Relaxed structures from a DFT study of these cases:
- an O vacancy near the interface of amorphous Al2O3 on amorphous InGa3Zn2O8
- an O vacancy with added H near the interface of amorphous Al2O3 on amorphous InGa3Zn2O8

They can include metastable forms and reference structures, such as a clean host or a free molecule. Learned potentials proposed many of the starting structures, and made any amorphous part.

A periodic cell (Al52Ga30HIn10O157Zn20, charge +2, net moment 1 μB), relaxed in HSE06:
270
Lattice="11 0 0 0 11 0 0 0 25.3497" pbc="T T T"
Ga 8.291 3.957 0.226
O 7.813 9.361 0.195
O 0.254 9.912 0.266
In 2.498 3.912 0.41
Zn 7.438 0.284 0.61
O 5.524 7.206 0.58
Zn 3.553 0.687 0.702
Ga 5.503 5.262 0.923
Ga 3.462 7.369 0.942
Ga 9.551 9.109 0.891
O 8.934 5.519 1.049
O 3.655 5.485 1.1
O 1.522 7.735 1.143
O 5.787 3.215 1.165
In 10.975 6.22 1.215
O 8.974 2.884 1.556
O 0.34 1.003 1.743
O 2.961 2.318 1.675
Zn 10.919 2.882 1.67
O 3.29 10.09 1.728
Zn 1.438 9.693 1.87
O 8.976 10.551 2.097
O 6.269 0.371 2.183
O 0.725 4.499 2.309
O 9.873 7.822 2.291
Ga 6.053 2.123 2.577
O 6.004 5.564 2.735
Zn 8.283 6.457 2.659
O 3.965 7.814 2.75
O 7.239 8.027 3.029
Ga 10.279 0.369 3.125
Zn 8.693 3.733 3.214
Ga 5.632 7.314 3.393
Ga 3.889 9.86 3.433
In 7.306 10.025 3.426
Ga 2.849 2.024 3.458
O 0.402 9.86 3.587
O 4.671 2.585 3.824
O 7.304 2.506 3.878
Zn 4.788 4.623 3.86
O 0.938 6.765 3.856
Ga 10.706 8.113 3.924
Ga 1.252 4.855 4.029
O 2.942 0.356 4.124
O 10.042 1.872 4.238
O 8.75 5.316 4.2
Zn 2.796 7.141 4.251
O 5.458 9.686 4.371
O 1.752 2.952 4.565
O 3.093 5.22 4.558
O 8.692 10.708 4.865
O 3 8.892 5.02
Ga 8.35 1.56 5.114
Zn 1.66 10.336 5.096
O 5.237 7.166 5.227
Ga 5.547 2.507 5.495
O 5.982 4.309 5.549
O 10.086 8.103 5.623
Zn 10.807 2.912 5.797
O 0.531 4.75 5.772
O 6.688 1.154 5.976
Ga 4.641 8.806 5.96
In 7.906 5.042 6.081
O 8.78 2.948 6.394
In 2.484 3.907 6.422
Zn 4.927 5.777 6.522
Zn 10.851 6.432 6.541
O 4.14 2.504 6.7
In 9.23 9.668 6.659
O 0.784 10.394 6.755
O 4.603 10.416 6.973
O 7.237 9.25 7.271
Ga 6.364 10.859 7.259
O 1.085 2.549 7.446
O 9.231 5.849 7.37
O 1.321 7.218 7.539
O 3.518 5.16 7.632
Zn 1.716 0.711 7.787
O 6.461 5.818 7.757
O 4.367 8.039 7.809
O 9.111 0.399 7.925
Ga 1.011 8.925 7.9
In 8.241 2.275 8.328
Ga 4.579 2.042 8.408
O 6.283 1.27 8.554
Zn 2.928 6.73 8.588
O 10.241 9.123 8.571
In 6.315 7.819 8.746
Ga 4.017 9.799 8.686
O 3.344 0.822 8.904
O 2.226 9.593 9.075
Ga 0.546 2.794 9.225
Ga 5.84 4.824 9.244
Zn 9.08 5.276 9.154
O 9.844 3.358 9.367
O 7.448 3.916 9.524
O 4.635 3.409 9.637
O 5.626 9.739 9.649
Ga 9.849 10.974 9.626
O 0.478 0.939 9.719
O 7.984 7.336 9.899
Ga 9.672 8.018 9.939
O 1.665 3.982 10.071
O 5.321 6.329 10.113
O 10.406 6.384 10.231
Zn 6.56 0.332 10.369
O 8.441 1.092 10.377
Zn 2.252 0.225 10.488
O 2.653 6.878 10.554
Ga 3.261 3.435 10.892
O 9.851 9.579 11.019
In 1.085 5.718 11.149
In 8.722 2.98 11.254
O 2.631 1.865 11.604
Zn 7.5 6.54 11.628
O 3.228 9.979 11.616
Ga 4.187 6.637 11.66
O 5.749 1.129 11.934
H 0.215 2.405 11.984
O 10.624 3.148 12.131
O 3.664 4.781 12.08
O 8.252 4.786 12.149
O 5.835 7.093 12.482
Zn 4.699 10.655 12.598
Ga 2.224 9.029 12.802
Ga 9.787 9.065 12.791
O 8.299 8.01 12.948
O 0.505 8.173 12.984
O 0.602 5.393 13.158
O 3.341 7.621 13.198
Ga 2.49 1.27 13.377
O 8.287 1.72 13.424
Ga 6.439 1.838 13.455
O 6.271 3.651 13.666
Zn 4.42 4.275 13.734
Ga 6.588 8.259 13.661
Al 0.074 3.812 13.815
Al 7.886 4.411 13.81
O 1.709 10.562 13.775
O 6.137 10.064 13.868
O 1.13 2.354 13.983
Al 0.625 6.819 14.188
O 9.708 10.107 14.325
O 9.432 3.944 14.587
Ga 9.215 0.878 14.786
O 7.466 5.769 14.835
Al 3.646 7.485 15.041
O 5.558 1.458 15.131
O 4.234 5.742 15.062
O 10.233 7.199 15.193
O 3.36 3.421 15.302
O 1.98 6.646 15.257
O 5.818 7.675 15.27
O 3.396 9.212 15.368
Al 2.037 10.297 15.548
Al 6.218 10.851 15.469
O 0.779 4.144 15.646
Al 9.96 8.948 15.704
Al 1.226 2.364 15.806
Al 2.5 4.984 15.77
Al 5.858 5.881 15.757
O 10.39 1.839 15.929
Al 8.709 6.527 15.883
O 7.892 0.265 15.992
O 2.266 0.975 16.008
Al 4.756 2.74 16.174
O 8.354 8.3 16.18
O 0.516 9.597 16.214
Al 9.696 3.51 16.395
O 5.798 4.18 16.527
O 5.661 9.771 16.698
Al 6.689 8.288 16.832
O 8.976 5.121 16.943
O 8.043 2.802 16.97
O 3.981 7.479 17.09
O 6.819 6.41 17.229
Al 4.087 9.22 17.281
Al 7.316 4.362 17.421
O 2.518 5.141 17.531
O 2.696 10.196 17.546
Al 7.908 1.153 17.565
O 4.288 1.956 17.654
O 1.485 2.537 17.733
Al 2.642 1.043 17.92
Al 0.993 9.557 17.973
Al 2.761 6.788 18.14
O 10.31 3.448 18.19
O 1.406 7.877 18.288
O 6.495 0.581 18.392
Al 1.196 4.266 18.407
O 9.354 0.807 18.502
O 10.267 9.076 18.476
O 0.862 0.236 18.63
Al 10.889 1.788 18.587
O 0.159 5.686 18.633
O 6.925 8.512 18.565
Al 9.503 5.009 19
Al 7.293 6.798 19.008
O 7.542 4.702 19.128
O 9.026 6.783 19.125
Al 10.758 7.394 19.071
Al 5.115 1.504 19.223
O 4.573 9.293 19.314
Al 9.474 10.297 19.465
O 3.344 0.899 19.631
Al 6.36 9.956 19.553
O 3.469 6.683 19.735
O 1.936 4.212 20.09
O 5.964 6.367 20.087
O 5.996 2.789 20.182
O 0.477 1.939 20.273
O 7.973 10.255 20.288
Al 0.994 0.188 20.521
Al 6.154 4.6 20.541
Al 4.855 7.767 20.464
O 5.554 0.337 20.607
O 2.057 9.732 20.55
Al 3.772 10.42 20.65
O 9.851 4.665 20.712
O 0.18 7.433 20.78
Al 2.986 5.449 20.867
O 10.437 10.424 20.882
O 6.225 8.767 21.192
Al 1.362 3.012 21.28
O 4.408 4.529 21.38
Al 6.612 1.634 21.546
Al 1.716 8.16 21.542
Al 0.109 5.773 21.623
O 3.635 8.274 21.753
O 8.283 2.349 21.949
Al 7.594 9.621 21.897
O 7.21 4.864 22.018
O 1.88 6.265 21.959
Al 8.865 4.188 22.105
O 1.039 0.448 22.304
O 2.734 2.428 22.264
O 0.525 4.015 22.419
O 3.883 10.894 22.486
O 7 0.117 22.74
Al 4.185 3.341 22.663
O 9.081 9.068 22.724
Al 10.628 10.234 22.651
O 5.646 2.389 22.855
O 9.809 5.949 22.852
O 0.836 8.867 23.032
Al 2.511 0.822 23.069
O 5.028 6.438 23.232
Al 6.579 5.789 23.393
Al 4.226 7.941 23.38
Al 9.284 7.47 23.534
Al 5.362 10.838 23.488
Al 8.713 1.736 23.565
O 10.002 0.552 23.926
O 9.296 3.581 23.899
O 7.585 7.145 23.94
O 5.464 9.135 23.973
Al 0.064 3.987 24.077
O 4.08 3.481 24.417
O 2.938 8.057 24.571
O 2.127 0.56 24.723
Al 5.713 2.564 24.758
O 6.665 4.644 24.794
Al 1.107 8.42 24.764
O 5.141 0.829 24.927
O 7.523 1.939 24.859
O 0.938 5.178 24.997
O 10.307 7.731 24.962
Al 6.604 8.218 24.987
O 0.562 2.621 25.074
Al 0.429 0.772 25.252

A periodic cell (Al52Ga30In10O158Zn20), relaxed in r2SCAN:
270
Lattice="11 0 0 0 11 0 0 0 25.3497" pbc="T T T"
O 7.845 9.37 0.205
Ga 8.318 3.908 0.261
O 0.279 9.906 0.282
In 2.495 3.891 0.474
O 5.55 7.194 0.642
Zn 7.547 0.313 0.657
Zn 3.6 0.653 0.721
Ga 9.577 9.095 0.905
Ga 5.516 5.242 0.955
Ga 3.46 7.358 0.991
O 3.665 5.472 1.146
O 8.977 5.47 1.083
O 5.792 3.202 1.189
O 1.529 7.739 1.191
In 0.018 6.194 1.279
O 8.999 2.82 1.59
O 2.994 2.265 1.695
Zn 10.934 2.833 1.741
O 3.316 10.027 1.696
O 0.369 0.96 1.804
Zn 1.445 9.724 1.907
O 8.999 10.563 2.086
O 6.273 0.343 2.155
O 0.822 4.426 2.301
O 9.868 7.804 2.294
Ga 6.051 2.091 2.591
Zn 8.293 6.4 2.679
O 6.021 5.519 2.77
O 3.962 7.77 2.79
O 7.261 7.986 3.004
Ga 10.272 0.341 3.21
Zn 8.748 3.669 3.268
Ga 5.652 7.281 3.408
Ga 3.885 9.78 3.421
In 7.312 9.995 3.412
Ga 2.854 1.974 3.482
O 0.413 9.82 3.615
O 4.672 2.527 3.839
O 0.922 6.681 3.796
O 7.319 2.465 3.87
Zn 4.783 4.577 3.887
Ga 10.722 8.063 3.922
O 2.935 0.281 4.101
Ga 1.278 4.758 4.064
O 8.759 5.275 4.219
O 10.043 1.894 4.279
Zn 2.764 7.086 4.28
O 5.468 9.608 4.333
O 1.771 2.899 4.595
O 3.098 5.192 4.583
O 8.761 10.685 4.803
O 3.006 8.83 5.029
Ga 8.332 1.524 5.135
Zn 1.692 10.296 5.142
O 5.295 7.104 5.241
Ga 5.518 2.429 5.528
O 5.949 4.238 5.559
O 10.047 8.005 5.589
O 0.493 4.699 5.78
O 6.667 1.049 5.94
Zn 10.722 2.887 5.968
Ga 4.673 8.742 5.961
In 7.853 5.031 6.101
O 8.713 2.926 6.407
Zn 4.856 5.72 6.504
In 2.399 3.818 6.55
Zn 10.813 6.367 6.554
In 9.215 9.586 6.619
O 4.089 2.438 6.696
O 0.71 10.308 6.731
O 4.606 10.365 6.918
O 7.197 9.136 7.153
Ga 6.372 10.779 7.303
O 9.181 5.863 7.39
O 0.985 2.514 7.529
O 1.315 7.157 7.473
O 3.49 5.128 7.653
O 6.417 5.771 7.728
Zn 1.566 0.691 7.777
O 4.33 7.975 7.784
O 8.98 0.304 7.866
Ga 0.975 8.85 7.9
Ga 4.522 1.953 8.405
In 8.19 2.231 8.351
O 6.241 1.236 8.53
O 10.187 9.03 8.54
Zn 2.871 6.684 8.625
Ga 3.974 9.76 8.633
In 6.287 7.758 8.707
O 3.29 0.695 8.817
O 2.208 9.438 9.088
Ga 5.805 4.776 9.224
Zn 9.079 5.197 9.157
O 9.797 3.323 9.28
O 7.41 3.896 9.527
O 5.658 9.73 9.504
O 0.449 0.71 9.553
Ga 0.473 2.642 9.572
O 4.617 3.356 9.588
Ga 9.767 10.88 9.576
O 1.675 4.026 9.899
O 7.919 7.305 9.916
Ga 9.621 7.95 9.939
O 5.25 6.282 10.085
O 10.363 6.329 10.227
O 8.392 1.017 10.324
Zn 2.212 0.121 10.438
Zn 6.52 0.262 10.37
O 2.564 6.837 10.569
Ga 3.213 3.451 10.793
O 9.79 9.527 10.988
In 1.01 5.589 11.188
In 8.743 2.918 11.262
O 2.554 1.857 11.358
O 10.822 2.32 11.486
O 3.315 9.956 11.539
Zn 7.441 6.493 11.63
Ga 4.124 6.621 11.634
O 5.805 1.194 11.871
O 10.796 3.711 12.024
O 3.614 4.746 12.06
O 8.181 4.747 12.13
O 5.78 7.116 12.448
Zn 4.498 0.002 12.748
Ga 2.196 9.061 12.655
Ga 9.752 9.086 12.776
O 8.261 8.016 12.95
O 0.471 8.227 12.978
Ga 2.541 1.378 13.199
O 3.265 7.617 13.156
O 0.698 5.507 13.279
Ga 6.41 1.894 13.424
O 8.294 1.86 13.425
Ga 6.528 8.342 13.583
O 1.567 10.623 13.564
O 6.215 3.699 13.71
Zn 4.317 4.194 13.719
Al 0.151 3.903 13.826
Al 7.889 4.389 13.808
O 6.141 10.146 13.842
O 1.208 2.463 13.957
Al 0.641 6.945 14.236
O 9.664 10.163 14.297
O 9.48 4 14.571
Ga 9.271 0.968 14.755
O 7.464 5.775 14.822
Al 3.627 7.496 14.945
O 4.19 5.73 15.025
O 5.638 1.523 15.176
O 10.221 7.288 15.224
O 5.742 7.699 15.202
O 1.978 6.745 15.336
O 3.264 9.27 15.259
Al 1.878 10.392 15.284
O 3.287 3.423 15.432
Al 6.303 10.912 15.434
O 0.783 4.202 15.715
Al 5.841 5.89 15.698
Al 9.894 9.035 15.711
Al 1.39 2.443 15.774
Al 2.495 5.064 15.811
O 10.456 1.888 15.909
Al 8.69 6.582 15.86
O 7.968 0.307 15.992
O 2.24 0.927 16.03
O 8.283 8.355 16.148
Al 4.774 2.763 16.197
O 0.498 9.667 16.17
Al 9.784 3.575 16.373
O 5.793 4.216 16.536
O 5.643 9.836 16.627
Al 6.613 8.313 16.815
O 8.998 5.178 16.93
Al 4.001 9.314 16.913
O 8.088 2.85 16.955
O 4.011 7.575 17.045
O 6.797 6.455 17.196
Al 7.339 4.403 17.395
Al 7.951 1.203 17.559
O 2.565 5.225 17.57
O 4.316 1.956 17.667
O 1.548 2.573 17.745
O 2.785 10.201 17.682
Al 2.671 1.034 17.938
Al 1.042 9.607 17.918
Al 2.824 6.892 18.149
O 10.35 3.489 18.188
O 1.42 7.924 18.264
O 6.537 0.61 18.394
Al 1.235 4.315 18.408
O 10.286 9.128 18.439
O 9.384 0.854 18.522
O 6.906 8.564 18.546
O 0.897 0.263 18.636
Al 10.938 1.828 18.573
O 0.178 5.729 18.634
Al 9.52 5.055 18.983
Al 7.299 6.852 18.987
O 7.563 4.754 19.106
O 9.038 6.841 19.113
Al 10.785 7.444 19.055
Al 5.15 1.548 19.24
O 4.66 9.342 19.549
Al 9.5 10.327 19.467
Al 6.381 10.014 19.551
O 3.377 0.958 19.681
O 3.489 6.75 19.759
O 1.954 4.241 20.102
O 5.986 6.411 20.092
O 6.027 2.852 20.18
O 0.503 1.96 20.278
O 8 10.231 20.3
Al 1.025 0.209 20.532
Al 6.185 4.653 20.542
O 5.638 0.418 20.644
Al 4.904 7.822 20.56
O 2.098 9.759 20.608
O 9.865 4.701 20.7
Al 3.8 10.475 20.678
O 0.212 7.471 20.774
Al 3.004 5.49 20.864
O 10.464 10.441 20.894
Al 1.387 3.032 21.291
O 4.429 4.578 21.39
O 6.307 8.704 21.37
Al 6.638 1.695 21.562
Al 0.119 5.8 21.613
Al 1.757 8.175 21.57
O 3.643 8.221 21.847
Al 7.652 9.634 21.935
O 8.319 2.369 21.953
O 7.244 4.889 22.029
O 1.878 6.258 21.975
Al 8.909 4.214 22.119
O 1.07 0.477 22.324
O 2.763 2.461 22.289
O 0.506 4.003 22.432
O 3.929 10.913 22.507
Al 4.204 3.4 22.692
Al 10.671 10.244 22.67
O 7.058 0.143 22.792
O 9.817 5.965 22.845
O 9.137 9.08 22.762
O 5.685 2.465 22.87
Al 2.55 0.845 23.095
O 0.875 8.878 23.062
O 5.053 6.397 23.329
Al 6.622 5.781 23.433
Al 4.253 7.907 23.452
Al 5.407 10.817 23.52
Al 8.721 1.72 23.568
Al 9.305 7.473 23.563
O 10.028 0.556 23.949
O 9.318 3.581 23.922
O 7.616 7.139 24.002
Al 0.087 3.972 24.106
O 5.462 9.129 24.06
O 4.088 3.501 24.451
O 2.945 8.021 24.616
O 2.154 0.559 24.747
Al 5.727 2.583 24.775
O 6.696 4.62 24.823
Al 1.126 8.405 24.795
O 5.147 0.854 24.917
O 7.549 1.951 24.884
O 0.955 5.184 25.009
O 10.338 7.712 24.984
Al 6.626 8.213 25.046
O 0.577 2.61 25.12
Al 0.456 0.763 25.29
